Relaxed surfaces of Sc8C2N3 (C2/m)

Miller indices refer to the conventional cell with roughly a = 11.3 Å, b = 6.5 Å, c = 5.6 Å, beta = 109.2°. A slab's termination, or an adsorbate's site, needn't be the most stable one. Unless it was free, the lattice is the bulk crystal's, which may come from another functional.

A (001) slab (8 C, 12 N and 32 Sc atoms), relaxed in r2SCAN:
52
Lattice="6.5193 0 0 -0.0195 11.303 0 0 0 25.5406" pbc="T T F"
N 6.48 11.291 7.855
Sc 0.019 1.754 8.821
Sc 1.496 10.434 8.842
Sc 5.006 10.427 8.843
Sc 1.655 4.749 8.897
Sc 4.886 4.739 8.905
Sc 3.252 7.505 8.924
Sc 3.282 1.939 9.008
Sc 0.008 7.525 8.992
C 0.015 3.81 10.019
C 3.241 9.388 10.02
C 1.695 0.991 10.089
N 4.884 0.981 10.115
N 3.282 3.78 10.128
N 1.634 6.601 10.124
C 4.902 6.599 10.074
N -0.001 9.4 10.115
Sc 4.931 2.85 11.308
Sc 1.637 8.498 11.308
Sc 1.641 2.918 11.391
Sc 0.075 5.626 11.406
Sc 3.207 5.616 11.402
Sc 4.884 8.565 11.38
Sc 3.318 11.266 11.358
Sc 6.452 11.287 11.419
N 4.908 10.386 12.741
N 1.641 4.717 12.8
Sc 4.928 0.882 14.149
Sc 0.097 3.816 14.121
Sc 3.342 9.487 14.139
Sc 6.474 9.477 14.134
Sc 1.638 0.95 14.232
Sc 3.232 3.837 14.183
Sc 1.665 6.538 14.16
Sc 4.913 6.606 14.233
N 3.287 0.021 15.413
N 1.685 2.819 15.426
N 0.031 5.703 15.425
N 4.915 8.502 15.417
C 4.874 2.81 15.452
C 3.308 5.715 15.52
C 1.647 8.504 15.467
C 0.015 11.293 15.522
Sc 3.287 1.861 16.533
Sc 0.022 7.578 16.548
Sc 3.297 7.598 16.616
Sc 1.664 10.364 16.635
Sc 4.894 10.354 16.644
Sc 0.031 2.046 16.719
Sc 1.543 4.676 16.698
Sc 5.053 4.669 16.698
N 0.069 3.812 17.685

A (001) slab with O added as an adsorbate (8 C, 12 N, 1 O and 32 Sc atoms), relaxed in r2SCAN with the first 27 atoms held:
53
Lattice="6.5193 0 0 -0.0195 11.303 0 0 0 25.5406" pbc="T T F"
N 6.48 11.291 6.605
Sc 0.019 1.754 7.571
Sc 1.655 4.749 7.647
Sc 1.496 10.434 7.592
Sc 5.006 10.427 7.593
Sc 4.886 4.739 7.655
Sc 0.008 7.525 7.742
Sc 3.252 7.505 7.674
Sc 3.282 1.939 7.758
C 1.695 0.991 8.839
C 0.015 3.81 8.769
C 4.902 6.599 8.824
C 3.241 9.388 8.77
N 4.884 0.981 8.865
N 3.282 3.78 8.878
N 1.634 6.601 8.874
N -0.001 9.4 8.865
Sc 4.931 2.85 10.058
Sc 1.641 2.918 10.141
Sc 1.637 8.498 10.058
Sc 4.884 8.565 10.13
Sc 3.318 11.266 10.108
Sc 0.075 5.626 10.156
Sc 3.207 5.616 10.152
Sc 6.452 11.287 10.169
N 1.641 4.717 11.55
N 4.908 10.386 11.491
Sc 6.48 9.482 12.844
Sc 4.928 0.89 12.905
Sc 0.101 3.825 12.868
Sc 3.234 3.844 12.926
Sc 1.653 6.537 12.915
Sc 3.34 9.517 12.924
Sc 1.644 0.947 12.992
Sc 4.946 6.604 13.001
N 3.281 0.051 14.14
C 0.034 0.03 14.2
N 1.69 2.827 14.174
C 4.869 2.82 14.202
N 0.033 5.693 14.163
C 3.318 5.721 14.213
C 1.674 8.49 14.189
N 4.904 8.499 14.176
Sc 3.287 1.842 15.28
Sc 3.289 7.57 15.33
Sc 0.027 2.062 15.445
Sc 5.062 4.687 15.449
Sc 0.04 7.693 15.383
Sc 1.545 4.696 15.455
Sc 1.55 10.315 15.466
Sc 5.001 10.321 15.472
N 0.073 3.816 16.433
O -0.014 9.414 16.424

A (001) slab with O added as an adsorbate (8 C, 12 N, 1 O and 32 Sc atoms), relaxed in r2SCAN with the first 27 atoms held:
53
Lattice="6.5193 0 0 -0.0195 11.303 0 0 0 25.5406" pbc="T T F"
N 6.48 11.291 6.605
Sc 0.019 1.754 7.571
Sc 1.655 4.749 7.647
Sc 1.496 10.434 7.592
Sc 5.006 10.427 7.593
Sc 4.886 4.739 7.655
Sc 0.008 7.525 7.742
Sc 3.252 7.505 7.674
Sc 3.282 1.939 7.758
C 1.695 0.991 8.839
C 0.015 3.81 8.769
C 4.902 6.599 8.824
C 3.241 9.388 8.77
N 4.884 0.981 8.865
N 3.282 3.78 8.878
N 1.634 6.601 8.874
N -0.001 9.4 8.865
Sc 4.931 2.85 10.058
Sc 1.641 2.918 10.141
Sc 1.637 8.498 10.058
Sc 4.884 8.565 10.13
Sc 3.318 11.266 10.108
Sc 0.075 5.626 10.156
Sc 3.207 5.616 10.152
Sc 6.452 11.287 10.169
N 1.641 4.717 11.55
N 4.908 10.386 11.491
Sc 4.924 0.868 12.905
Sc 0.1 3.791 12.865
Sc 3.218 3.818 12.934
Sc 1.659 6.524 12.948
Sc 4.909 6.552 12.947
Sc 3.333 9.482 12.867
Sc 6.476 9.476 12.872
Sc 1.62 0.968 12.973
N 4.897 8.458 13.922
N 3.265 0.011 14.139
N 1.68 2.807 14.188
C 4.877 2.78 14.2
N 0.016 5.68 14.183
C 3.324 5.692 14.306
C 1.645 8.515 14.323
C 0.013 11.283 14.271
Sc 3.298 1.831 15.296
Sc 6.426 7.601 15.309
Sc 1.676 10.414 15.341
Sc 5.044 4.623 15.417
Sc 1.531 4.654 15.447
Sc 3.399 7.624 15.375
Sc 4.884 10.236 15.443
Sc 0.025 2.023 15.494
N 0.058 3.806 16.451
O 4.988 8.479 16.473

A (221) slab (8 C, 12 N and 32 Sc atoms), relaxed in r2SCAN:
52
Lattice="6.5193 0 0 0.0691 13.0198 0 0 0 22.0062" pbc="T T F"
Sc 1.689 11.616 7.406
C 6.518 0.01 7.547
Sc 4.838 4.88 7.532
N 3.245 0.008 7.628
Sc 1.693 1.612 7.646
Sc 4.796 1.598 7.632
N 3.3 3.291 7.619
Sc 1.741 4.899 7.564
C 6.537 6.425 7.607
Sc 4.94 7.921 7.635
Sc 1.643 7.955 7.624
Sc 4.947 11.542 7.647
N 3.302 6.439 7.664
Sc 3.298 0.027 9.815
Sc 6.461 0.043 9.766
Sc 3.256 3.166 9.849
Sc 3.296 6.631 9.827
C 1.665 8.134 9.828
N 4.923 8.118 9.844
N 4.937 11.402 9.804
C 1.615 1.623 9.856
N 4.884 1.629 9.851
Sc 6.525 3.13 9.924
Sc 6.547 6.589 9.9
Sc 3.356 9.724 9.898
Sc 6.494 9.732 9.88
Sc 4.884 1.759 12.082
C 3.274 3.266 12.15
Sc 1.602 8.184 12.108
Sc 4.984 8.176 12.126
Sc 4.93 11.32 12.106
Sc 1.633 1.723 12.157
N 6.525 3.26 12.155
Sc 4.948 4.846 12.24
Sc 1.591 4.862 12.192
N 6.541 6.506 12.202
C 3.293 9.774 12.178
N 6.554 9.791 12.163
Sc 1.662 11.277 12.179
N 1.656 11.47 14.342
N 1.589 1.598 14.387
Sc 0.093 3.291 14.374
Sc 3.197 3.277 14.36
N 1.644 4.881 14.378
Sc 6.531 6.367 14.359
Sc 3.315 9.954 14.383
Sc 6.537 9.987 14.371
C 4.94 11.483 14.399
Sc 3.217 13.01 14.442
Sc 0.051 0.009 14.474
C 4.89 4.879 14.459
Sc 3.269 6.293 14.6

A (221) slab with O added as an adsorbate (8 C, 12 N, 1 O and 32 Sc atoms), relaxed in r2SCAN with the first 26 atoms held:
53
Lattice="6.5193 0 0 0.0691 13.0198 0 0 0 22.0062" pbc="T T F"
Sc 1.689 11.616 6.156
C 6.518 0.01 6.297
Sc 1.741 4.899 6.314
Sc 4.838 4.88 6.282
N 3.245 0.008 6.378
Sc 1.693 1.612 6.396
Sc 4.796 1.598 6.382
N 3.3 3.291 6.369
N 3.302 6.439 6.414
C 6.537 6.425 6.357
Sc 4.94 7.921 6.385
Sc 1.643 7.955 6.374
Sc 4.947 11.542 6.397
Sc 6.461 0.043 8.516
Sc 3.298 0.027 8.565
C 1.615 1.623 8.606
N 4.884 1.629 8.601
Sc 3.256 3.166 8.599
Sc 3.296 6.631 8.577
Sc 6.547 6.589 8.65
C 1.665 8.134 8.578
N 4.923 8.118 8.594
Sc 3.356 9.724 8.648
Sc 6.494 9.732 8.63
N 4.937 11.402 8.554
Sc 6.525 3.13 8.674
Sc 4.935 11.303 10.841
Sc 1.634 1.721 10.876
Sc 4.877 1.757 10.857
C 3.271 3.265 10.885
N 6.516 3.25 10.903
Sc 1.603 8.187 10.862
Sc 4.985 8.178 10.885
C 3.294 9.776 10.93
N 6.56 9.795 10.914
Sc 1.668 11.29 10.933
Sc 1.589 4.851 10.954
Sc 4.942 4.858 10.974
N 6.538 6.505 10.96
Sc 3.214 0.058 13.142
N 1.602 1.609 13.116
O 4.902 1.616 13.072
Sc 0.033 3.233 13.086
Sc 3.24 3.22 13.078
N 1.64 4.867 13.127
Sc 6.535 6.333 13.122
Sc 3.309 9.998 13.141
Sc 6.556 10.032 13.131
N 1.666 11.489 13.075
C 4.945 11.492 13.138
Sc 0.001 0.073 13.168
C 4.892 4.869 13.204
Sc 3.254 6.251 13.359

A (001) slab (8 C, 12 N and 32 Sc atoms), relaxed in RPBE:
52
Lattice="6.5832 0 0 -0.0191 11.4135 0 0 0 25.6488" pbc="T T F"
N 6.55 11.405 7.852
Sc 0.023 1.768 8.844
Sc 1.668 4.793 8.916
Sc 4.937 4.789 8.931
Sc 3.29 7.576 8.946
Sc 1.511 10.542 8.863
Sc 5.062 10.532 8.857
Sc 3.31 1.952 9.028
Sc 0.006 7.596 9.011
C 0.016 3.847 10.044
C 3.277 9.481 10.035
C 1.711 0.999 10.119
N 4.931 0.992 10.14
N 3.315 3.815 10.147
N 1.652 6.666 10.144
C 4.952 6.664 10.1
N 0.002 9.492 10.14
Sc 4.983 2.878 11.346
Sc 1.659 8.585 11.341
Sc 1.656 2.947 11.427
Sc 0.078 5.679 11.442
Sc 3.24 5.67 11.441
Sc 4.933 8.651 11.413
Sc 3.352 11.374 11.393
Sc 6.516 11.397 11.465
N 4.956 10.487 12.794
N 1.658 4.764 12.855
Sc 4.978 0.89 14.221
Sc 0.098 3.854 14.184
Sc 1.682 6.6 14.235
Sc 3.375 9.58 14.208
Sc 6.537 9.571 14.207
Sc 1.65 0.959 14.303
Sc 3.263 3.877 14.256
Sc 4.956 6.665 14.307
N 3.319 0.022 15.501
N 1.702 2.845 15.509
C 4.922 2.839 15.53
N 0.029 5.759 15.509
C 1.663 8.586 15.549
N 4.963 8.584 15.505
C 3.337 5.77 15.614
C 0.015 11.404 15.604
Sc 3.323 1.885 16.621
Sc 0.025 7.655 16.638
Sc 3.324 7.675 16.703
Sc 1.677 10.462 16.718
Sc 4.946 10.458 16.733
Sc 0.027 2.069 16.805
Sc 1.553 4.719 16.792
Sc 5.103 4.709 16.786
N 0.065 3.846 17.797

A (001) slab with H added as an adsorbate (8 C, 1 H, 12 N and 32 Sc atoms), relaxed in RPBE with the first 35 atoms held:
53
Lattice="6.5832 0 0 -0.0191 11.4135 0 0 0 25.6488" pbc="T T F"
N 6.55 11.405 6.602
Sc 0.023 1.768 7.594
Sc 1.511 10.542 7.613
Sc 5.062 10.532 7.607
Sc 1.668 4.793 7.666
Sc 4.937 4.789 7.681
Sc 3.29 7.576 7.696
Sc 3.31 1.952 7.778
Sc 0.006 7.596 7.761
C 0.016 3.847 8.794
C 4.952 6.664 8.85
C 3.277 9.481 8.785
C 1.711 0.999 8.869
N 4.931 0.992 8.89
N 3.315 3.815 8.897
N 1.652 6.666 8.894
N 0.002 9.492 8.89
Sc 4.983 2.878 10.096
Sc 1.659 8.585 10.091
Sc 3.352 11.374 10.143
Sc 1.656 2.947 10.177
Sc 0.078 5.679 10.192
Sc 3.24 5.67 10.191
Sc 4.933 8.651 10.163
Sc 6.516 11.397 10.215
N 4.956 10.487 11.544
N 1.658 4.764 11.605
Sc 0.098 3.854 12.934
Sc 4.978 0.89 12.971
Sc 3.263 3.877 13.006
Sc 1.682 6.6 12.985
Sc 3.375 9.58 12.958
Sc 6.537 9.571 12.957
Sc 1.65 0.959 13.053
Sc 4.956 6.665 13.057
C 0.034 0.006 14.325
N 3.316 0.026 14.262
N 1.703 2.846 14.261
C 4.919 2.841 14.282
N 0.028 5.761 14.258
C 3.341 5.768 14.326
C 1.678 8.581 14.274
N 4.957 8.584 14.261
Sc 3.321 1.874 15.368
Sc 0.034 7.699 15.413
Sc 3.318 7.651 15.439
Sc 0.023 2.08 15.542
Sc 1.55 4.728 15.543
Sc 5.104 4.721 15.537
Sc 1.631 10.433 15.486
Sc 4.987 10.439 15.497
N 0.064 3.851 16.544
H -0.012 9.483 16.521

A (001) slab with H added as an adsorbate (8 C, 1 H, 12 N and 32 Sc atoms), relaxed in RPBE with the first 35 atoms held:
53
Lattice="6.5832 0 0 -0.0191 11.4135 0 0 0 25.6488" pbc="T T F"
N 6.55 11.405 6.602
Sc 0.023 1.768 7.594
Sc 1.511 10.542 7.613
Sc 5.062 10.532 7.607
Sc 1.668 4.793 7.666
Sc 4.937 4.789 7.681
Sc 3.29 7.576 7.696
Sc 3.31 1.952 7.778
Sc 0.006 7.596 7.761
C 0.016 3.847 8.794
C 4.952 6.664 8.85
C 3.277 9.481 8.785
C 1.711 0.999 8.869
N 4.931 0.992 8.89
N 3.315 3.815 8.897
N 1.652 6.666 8.894
N 0.002 9.492 8.89
Sc 4.983 2.878 10.096
Sc 1.659 8.585 10.091
Sc 3.352 11.374 10.143
Sc 1.656 2.947 10.177
Sc 0.078 5.679 10.192
Sc 3.24 5.67 10.191
Sc 4.933 8.651 10.163
Sc 6.516 11.397 10.215
N 4.956 10.487 11.544
N 1.658 4.764 11.605
Sc 0.098 3.854 12.934
Sc 4.978 0.89 12.971
Sc 3.263 3.877 13.006
Sc 1.682 6.6 12.985
Sc 3.375 9.58 12.958
Sc 6.537 9.571 12.957
Sc 1.65 0.959 13.053
Sc 4.956 6.665 13.057
N 4.955 8.584 14.159
N 3.317 0.024 14.251
N 1.707 2.843 14.266
C 4.931 2.837 14.278
N 0.03 5.761 14.27
C 1.659 8.582 14.329
C 3.344 5.772 14.388
C 0.012 11.4 14.362
Sc 3.336 1.876 15.377
Sc 6.562 7.669 15.384
Sc 1.551 4.717 15.537
Sc 5.101 4.691 15.521
Sc 3.368 7.702 15.458
Sc 4.936 10.38 15.492
Sc 1.693 10.489 15.453
Sc 0.03 2.064 15.566
N 0.061 3.853 16.552
H 5.068 8.527 16.687

A (001) slab with H added as an adsorbate (8 C, 1 H, 12 N and 32 Sc atoms), relaxed in RPBE with the first 35 atoms held:
53
Lattice="6.5832 0 0 -0.0191 11.4135 0 0 0 25.6488" pbc="T T F"
N 6.55 11.405 6.602
Sc 0.023 1.768 7.594
Sc 1.511 10.542 7.613
Sc 5.062 10.532 7.607
Sc 1.668 4.793 7.666
Sc 4.937 4.789 7.681
Sc 3.29 7.576 7.696
Sc 3.31 1.952 7.778
Sc 0.006 7.596 7.761
C 0.016 3.847 8.794
C 4.952 6.664 8.85
C 3.277 9.481 8.785
C 1.711 0.999 8.869
N 4.931 0.992 8.89
N 3.315 3.815 8.897
N 1.652 6.666 8.894
N 0.002 9.492 8.89
Sc 4.983 2.878 10.096
Sc 1.659 8.585 10.091
Sc 3.352 11.374 10.143
Sc 1.656 2.947 10.177
Sc 0.078 5.679 10.192
Sc 3.24 5.67 10.191
Sc 4.933 8.651 10.163
Sc 6.516 11.397 10.215
N 4.956 10.487 11.544
N 1.658 4.764 11.605
Sc 0.098 3.854 12.934
Sc 4.978 0.89 12.971
Sc 3.263 3.877 13.006
Sc 1.682 6.6 12.985
Sc 3.375 9.58 12.958
Sc 6.537 9.571 12.957
Sc 1.65 0.959 13.053
Sc 4.956 6.665 13.057
N 3.318 0.024 14.251
N 1.676 2.863 14.28
C 4.953 2.855 14.296
N 0.029 5.729 14.283
C 1.664 8.587 14.302
N 4.96 8.583 14.259
C 0.011 11.412 14.345
C 3.333 5.755 14.354
Sc 3.324 1.892 15.388
Sc 0.025 7.652 15.397
Sc 0.025 2.031 15.531
Sc 1.586 4.729 15.533
Sc 5.062 4.719 15.528
Sc 3.32 7.655 15.462
Sc 1.675 10.471 15.471
Sc 4.942 10.466 15.485
N 0.065 3.845 16.727
H 0.085 3.853 17.753

A (001) slab with OH added as an adsorbate (8 C, 1 H, 12 N, 1 O and 32 Sc atoms), relaxed in RPBE with the first 35 atoms held:
54
Lattice="6.5832 0 0 -0.0191 11.4135 0 0 0 25.6488" pbc="T T F"
N 6.55 11.405 6.602
Sc 0.023 1.768 7.594
Sc 1.511 10.542 7.613
Sc 5.062 10.532 7.607
Sc 1.668 4.793 7.666
Sc 4.937 4.789 7.681
Sc 3.29 7.576 7.696
Sc 3.31 1.952 7.778
Sc 0.006 7.596 7.761
C 0.016 3.847 8.794
C 4.952 6.664 8.85
C 3.277 9.481 8.785
C 1.711 0.999 8.869
N 4.931 0.992 8.89
N 3.315 3.815 8.897
N 1.652 6.666 8.894
N 0.002 9.492 8.89
Sc 4.983 2.878 10.096
Sc 1.659 8.585 10.091
Sc 3.352 11.374 10.143
Sc 1.656 2.947 10.177
Sc 0.078 5.679 10.192
Sc 3.24 5.67 10.191
Sc 4.933 8.651 10.163
Sc 6.516 11.397 10.215
N 4.956 10.487 11.544
N 1.658 4.764 11.605
Sc 0.098 3.854 12.934
Sc 4.978 0.89 12.971
Sc 3.263 3.877 13.006
Sc 1.682 6.6 12.985
Sc 3.375 9.58 12.958
Sc 6.537 9.571 12.957
Sc 1.65 0.959 13.053
Sc 4.956 6.665 13.057
N 3.319 0.023 14.25
N 1.708 2.835 14.246
C 4.936 2.834 14.261
N 0.031 5.759 14.256
C 3.341 5.752 14.327
C 1.663 8.597 14.283
N 4.957 8.586 14.255
C 0.015 11.401 14.343
Sc 3.324 1.895 15.366
Sc 0.073 7.638 15.434
Sc 0.056 2.076 15.542
Sc 5.097 4.69 15.507
Sc 3.269 7.619 15.493
Sc 4.949 10.423 15.469
Sc 1.676 10.481 15.454
Sc 1.532 4.807 15.606
N 0.042 3.84 16.549
O 1.645 6.76 16.759
H 1.504 6.762 17.719

A (001) slab with OH added as an adsorbate (8 C, 1 H, 12 N, 1 O and 32 Sc atoms), relaxed in RPBE with the first 35 atoms held:
54
Lattice="6.5832 0 0 -0.0191 11.4135 0 0 0 25.6488" pbc="T T F"
N 6.55 11.405 6.602
Sc 0.023 1.768 7.594
Sc 1.511 10.542 7.613
Sc 5.062 10.532 7.607
Sc 1.668 4.793 7.666
Sc 4.937 4.789 7.681
Sc 3.29 7.576 7.696
Sc 3.31 1.952 7.778
Sc 0.006 7.596 7.761
C 0.016 3.847 8.794
C 4.952 6.664 8.85
C 3.277 9.481 8.785
C 1.711 0.999 8.869
N 4.931 0.992 8.89
N 3.315 3.815 8.897
N 1.652 6.666 8.894
N 0.002 9.492 8.89
Sc 4.983 2.878 10.096
Sc 1.659 8.585 10.091
Sc 3.352 11.374 10.143
Sc 1.656 2.947 10.177
Sc 0.078 5.679 10.192
Sc 3.24 5.67 10.191
Sc 4.933 8.651 10.163
Sc 6.516 11.397 10.215
N 4.956 10.487 11.544
N 1.658 4.764 11.605
Sc 0.098 3.854 12.934
Sc 4.978 0.89 12.971
Sc 3.263 3.877 13.006
Sc 1.682 6.6 12.985
Sc 3.375 9.58 12.958
Sc 6.537 9.571 12.957
Sc 1.65 0.959 13.053
Sc 4.956 6.665 13.057
N 3.314 0.024 14.245
N 4.955 8.58 14.167
N 1.705 2.844 14.264
C 4.93 2.834 14.272
N 0.026 5.759 14.27
C 1.662 8.593 14.338
C 3.348 5.77 14.374
C 0.012 11.402 14.366
Sc 3.336 1.881 15.38
Sc -0.001 7.657 15.391
Sc 1.698 10.499 15.43
Sc 5.095 4.683 15.514
Sc 3.355 7.685 15.462
Sc 4.928 10.397 15.49
Sc 0.029 2.064 15.566
Sc 1.549 4.727 15.557
N 0.054 3.851 16.555
O 5.076 8.571 16.802
H 5.093 8.605 17.772

A (221) slab (8 C, 12 N and 32 Sc atoms), relaxed in RPBE:
52
Lattice="6.5832 0 0 0.0692 13.1505 0 0 0 22.0753" pbc="T T F"
Sc 1.701 11.746 7.41
C 6.581 0.011 7.54
Sc 4.883 4.926 7.541
N 3.275 0.009 7.616
Sc 4.842 1.617 7.64
N 3.331 3.33 7.609
Sc 1.761 4.946 7.57
C 6.601 6.49 7.603
Sc 1.653 8.024 7.631
Sc 4.991 7.988 7.642
Sc 4.997 11.668 7.65
Sc 1.706 1.63 7.654
N 3.334 6.5 7.658
Sc 3.329 0.03 9.832
Sc 6.525 0.046 9.784
N 4.983 11.515 9.817
C 1.631 1.638 9.878
N 4.932 1.646 9.873
Sc 3.286 3.194 9.874
Sc 6.592 3.159 9.949
Sc 3.325 6.696 9.851
Sc 6.613 6.652 9.923
C 1.68 8.213 9.85
N 4.97 8.195 9.866
Sc 3.387 9.817 9.926
Sc 6.557 9.824 9.905
Sc 4.928 1.773 12.126
Sc 1.619 8.266 12.149
Sc 1.65 1.738 12.202
C 3.305 3.294 12.197
N 6.588 3.286 12.202
Sc 1.607 4.902 12.243
Sc 5.032 8.258 12.17
C 3.325 9.87 12.225
N 6.619 9.887 12.209
Sc 1.68 11.386 12.224
Sc 4.976 11.431 12.153
Sc 4.994 4.886 12.292
N 6.606 6.567 12.258
Sc 0.094 3.315 14.436
Sc 3.23 3.302 14.421
Sc 6.592 6.415 14.426
Sc 3.352 10.058 14.444
Sc 6.597 10.094 14.434
N 1.672 11.583 14.418
Sc 0.053 0.006 14.534
N 1.605 1.602 14.466
N 1.661 4.923 14.459
C 4.939 4.922 14.535
C 4.988 11.592 14.472
Sc 3.245 13.136 14.505
Sc 3.305 6.337 14.665

A (221) slab with H added as an adsorbate (8 C, 1 H, 12 N and 32 Sc atoms), relaxed in RPBE with the first 26 atoms held:
53
Lattice="6.5832 0 0 0.0692 13.1505 0 0 0 22.0753" pbc="T T F"
Sc 1.701 11.746 6.16
C 6.581 0.011 6.29
Sc 1.761 4.946 6.32
Sc 4.883 4.926 6.291
N 3.275 0.009 6.366
Sc 1.706 1.63 6.404
Sc 4.842 1.617 6.39
N 3.331 3.33 6.359
N 3.334 6.5 6.408
C 6.601 6.49 6.353
Sc 1.653 8.024 6.381
Sc 4.991 7.988 6.392
Sc 4.997 11.668 6.4
Sc 6.525 0.046 8.534
Sc 3.329 0.03 8.582
C 1.631 1.638 8.628
N 4.932 1.646 8.623
Sc 3.286 3.194 8.624
Sc 3.325 6.696 8.601
C 1.68 8.213 8.6
N 4.97 8.195 8.616
N 4.983 11.515 8.567
Sc 6.592 3.159 8.699
Sc 6.613 6.652 8.673
Sc 3.387 9.817 8.676
Sc 6.557 9.824 8.655
Sc 1.653 1.74 10.94
Sc 4.928 1.778 10.864
C 3.311 3.293 10.947
Sc 1.616 8.265 10.9
Sc 5.033 8.259 10.919
Sc 4.976 11.425 10.893
N 6.588 3.284 10.951
Sc 1.607 4.906 10.98
Sc 4.997 4.886 11.039
N 6.607 6.57 11.008
C 3.329 9.868 10.975
N 6.617 9.885 10.958
Sc 1.679 11.375 10.959
Sc 3.213 3.319 13.148
N 1.607 1.603 13.235
H 4.962 1.677 13.156
Sc 0.116 3.338 13.157
N 1.664 4.918 13.207
Sc 6.595 6.415 13.173
Sc 3.351 10.055 13.189
Sc 6.594 10.091 13.18
N 1.671 11.579 13.159
C 4.989 11.624 13.225
Sc 0.143 13.136 13.233
Sc 3.222 13.114 13.2
C 4.944 4.903 13.3
Sc 3.31 6.334 13.406

A (221) slab with H added as an adsorbate (8 C, 1 H, 12 N and 32 Sc atoms), relaxed in RPBE with the first 26 atoms held:
53
Lattice="6.5832 0 0 0.0692 13.1505 0 0 0 22.0753" pbc="T T F"
Sc 1.701 11.746 6.16
C 6.581 0.011 6.29
Sc 1.761 4.946 6.32
Sc 4.883 4.926 6.291
N 3.275 0.009 6.366
Sc 1.706 1.63 6.404
Sc 4.842 1.617 6.39
N 3.331 3.33 6.359
N 3.334 6.5 6.408
C 6.601 6.49 6.353
Sc 1.653 8.024 6.381
Sc 4.991 7.988 6.392
Sc 4.997 11.668 6.4
Sc 6.525 0.046 8.534
Sc 3.329 0.03 8.582
C 1.631 1.638 8.628
N 4.932 1.646 8.623
Sc 3.286 3.194 8.624
Sc 3.325 6.696 8.601
C 1.68 8.213 8.6
N 4.97 8.195 8.616
N 4.983 11.515 8.567
Sc 6.592 3.159 8.699
Sc 6.613 6.652 8.673
Sc 3.387 9.817 8.676
Sc 6.557 9.824 8.655
Sc 1.649 1.744 10.934
Sc 4.929 1.775 10.868
C 3.307 3.292 10.947
Sc 1.617 8.257 10.897
Sc 5.033 8.257 10.92
Sc 1.68 11.382 10.949
Sc 4.974 11.43 10.902
N 6.587 3.284 10.951
Sc 1.607 4.899 10.989
Sc 4.995 4.886 11.037
N 6.609 6.563 11.003
C 3.335 9.874 10.983
N 6.61 9.891 10.966
Sc 0.067 10.022 13.149
Sc 0.091 0.016 13.235
N 1.603 1.575 13.199
Sc 0.088 3.32 13.18
Sc 3.234 3.301 13.166
N 1.661 4.912 13.209
Sc 6.595 6.412 13.17
Sc 3.295 9.984 13.17
N 1.661 11.558 13.176
Sc 3.197 13.143 13.203
C 4.939 4.91 13.283
C 4.976 11.55 13.298
Sc 3.306 6.33 13.409
H 5.014 11.934 14.37

A (221) slab with OH added as an adsorbate (8 C, 1 H, 12 N, 1 O and 32 Sc atoms), relaxed in RPBE with the first 26 atoms held:
54
Lattice="6.5832 0 0 0.0692 13.1505 0 0 0 22.0753" pbc="T T F"
Sc 1.701 11.746 6.16
C 6.581 0.011 6.29
Sc 1.761 4.946 6.32
Sc 4.883 4.926 6.291
N 3.275 0.009 6.366
Sc 1.706 1.63 6.404
Sc 4.842 1.617 6.39
N 3.331 3.33 6.359
N 3.334 6.5 6.408
C 6.601 6.49 6.353
Sc 1.653 8.024 6.381
Sc 4.991 7.988 6.392
Sc 4.997 11.668 6.4
Sc 6.525 0.046 8.534
Sc 3.329 0.03 8.582
C 1.631 1.638 8.628
N 4.932 1.646 8.623
Sc 3.286 3.194 8.624
Sc 3.325 6.696 8.601
C 1.68 8.213 8.6
N 4.97 8.195 8.616
N 4.983 11.515 8.567
Sc 6.592 3.159 8.699
Sc 6.613 6.652 8.673
Sc 3.387 9.817 8.676
Sc 6.557 9.824 8.655
Sc 4.928 1.767 10.802
Sc 1.653 1.727 10.943
Sc 1.619 8.262 10.9
Sc 5.034 8.257 10.918
Sc 4.978 11.422 10.903
C 3.319 3.269 10.966
N 6.576 3.259 10.972
Sc 1.603 4.895 10.988
Sc 4.992 4.881 11.038
N 6.606 6.563 11.009
C 3.326 9.87 10.979
N 6.62 9.887 10.963
Sc 1.682 11.376 10.973
N 1.607 1.595 13.242
Sc 0.096 3.317 13.163
Sc 3.221 3.299 13.16
N 1.656 4.907 13.222
Sc 6.592 6.402 13.178
Sc 3.351 10.058 13.198
Sc 6.602 10.092 13.189
N 1.674 11.584 13.176
C 4.991 11.589 13.232
Sc 3.248 13.133 13.241
C 4.938 4.917 13.297
Sc 0.128 13.146 13.277
Sc 3.297 6.324 13.409
O 4.925 1.653 13.748
H 4.925 1.762 14.72

A (221) slab with OH added as an adsorbate (8 C, 1 H, 12 N, 1 O and 32 Sc atoms), relaxed in RPBE with the first 26 atoms held:
54
Lattice="6.5832 0 0 0.0692 13.1505 0 0 0 22.0753" pbc="T T F"
Sc 1.701 11.746 6.16
C 6.581 0.011 6.29
Sc 1.761 4.946 6.32
Sc 4.883 4.926 6.291
N 3.275 0.009 6.366
Sc 1.706 1.63 6.404
Sc 4.842 1.617 6.39
N 3.331 3.33 6.359
N 3.334 6.5 6.408
C 6.601 6.49 6.353
Sc 1.653 8.024 6.381
Sc 4.991 7.988 6.392
Sc 4.997 11.668 6.4
Sc 6.525 0.046 8.534
Sc 3.329 0.03 8.582
C 1.631 1.638 8.628
N 4.932 1.646 8.623
Sc 3.286 3.194 8.624
Sc 3.325 6.696 8.601
C 1.68 8.213 8.6
N 4.97 8.195 8.616
N 4.983 11.515 8.567
Sc 6.592 3.159 8.699
Sc 6.613 6.652 8.673
Sc 3.387 9.817 8.676
Sc 6.557 9.824 8.655
Sc 4.926 1.774 10.879
Sc 1.615 8.266 10.891
Sc 5.036 8.26 10.857
Sc 4.975 11.431 10.902
Sc 1.649 1.736 10.955
C 3.302 3.3 10.95
N 6.587 3.287 10.954
Sc 1.606 4.897 10.992
Sc 4.993 4.883 11.04
N 6.585 6.585 11.029
C 3.337 9.843 10.991
N 6.611 9.87 10.973
Sc 1.686 11.381 10.974
N 1.603 1.602 13.219
Sc 0.093 3.316 13.185
Sc 3.228 3.31 13.175
N 1.66 4.93 13.211
Sc 6.599 6.41 13.169
Sc 3.355 10.041 13.189
Sc 6.607 10.098 13.169
N 1.663 11.577 13.175
C 4.984 11.581 13.236
Sc 0.051 0.001 13.285
C 4.937 4.933 13.293
Sc 3.241 13.124 13.258
Sc 3.304 6.352 13.396
O 4.904 8.243 13.652
H 5.102 8.268 14.612
